Relaxed structures: Fe2PdAl2B2

Biaxial strain was applied to Fe2PdAl2B2 in the (001) plane. Positive strain is tensile. Indices refer to the conventional cell of the ordered crystal (Cmmm). The atoms and the rest of the lattice relaxed, so that the only stress is the imposed one.

Fe2PdAl2B2 (Cmmm), spin-polarized, relaxed in PBEsol:
{"group": "Cmmm", "cell": {"a": 2.876, "b": 17.901, "c": 2.815}, "sites": [["Al", "4j", 0, 0.4052, 0.5], ["B", "4j", 0, 0.2776, 0.5], ["Fe", "4i", 0, 0.1875, 0], ["Pd", "2a", 0, 0, 0]]}

Fe2PdAl2B2 (Cmmm), -0.8% biaxial strain in the (001) plane, spin-polarized, relaxed in PBEsol:
{"group": "Cmmm", "cell": {"a": 2.853, "b": 17.758, "c": 2.834}, "sites": [["Al", "4j", 0, 0.4056, 0.5], ["B", "4j", 0, 0.2779, 0.5], ["Fe", "4i", 0, 0.1873, 0], ["Pd", "2a", 0, 0, 0]]}

Fe2PdAl2B2 (Cmmm), -1.6% biaxial strain in the (001) plane, spin-polarized, relaxed in PBEsol:
{"group": "Cmmm", "cell": {"a": 2.83, "b": 17.615, "c": 2.856}, "sites": [["Al", "4j", 0, 0.406, 0.5], ["B", "4j", 0, 0.2782, 0.5], ["Fe", "4i", 0, 0.1871, 0], ["Pd", "2a", 0, 0, 0]]}

Fe2PdAl2B2 (Cmmm), -2.4% biaxial strain in the (001) plane, spin-polarized, relaxed in PBEsol:
{"group": "Cmmm", "cell": {"a": 2.807, "b": 17.471, "c": 2.879}, "sites": [["Al", "4j", 0, 0.4065, 0.5], ["B", "4j", 0, 0.2785, 0.5], ["Fe", "4i", 0, 0.1869, 0], ["Pd", "2a", 0, 0, 0]]}

Fe2PdAl2B2 (Cmmm), -2.4% biaxial strain in the (001) plane, other dimensions held, spin-polarized, relaxed in PBEsol:
{"group": "Cmmm", "cell": {"a": 2.807, "b": 17.471, "c": 2.815}, "sites": [["Al", "4j", 0, 0.406, 0.5], ["B", "4j", 0, 0.2784, 0.5], ["Fe", "4i", 0, 0.1861, 0], ["Pd", "2a", 0, 0, 0]]}
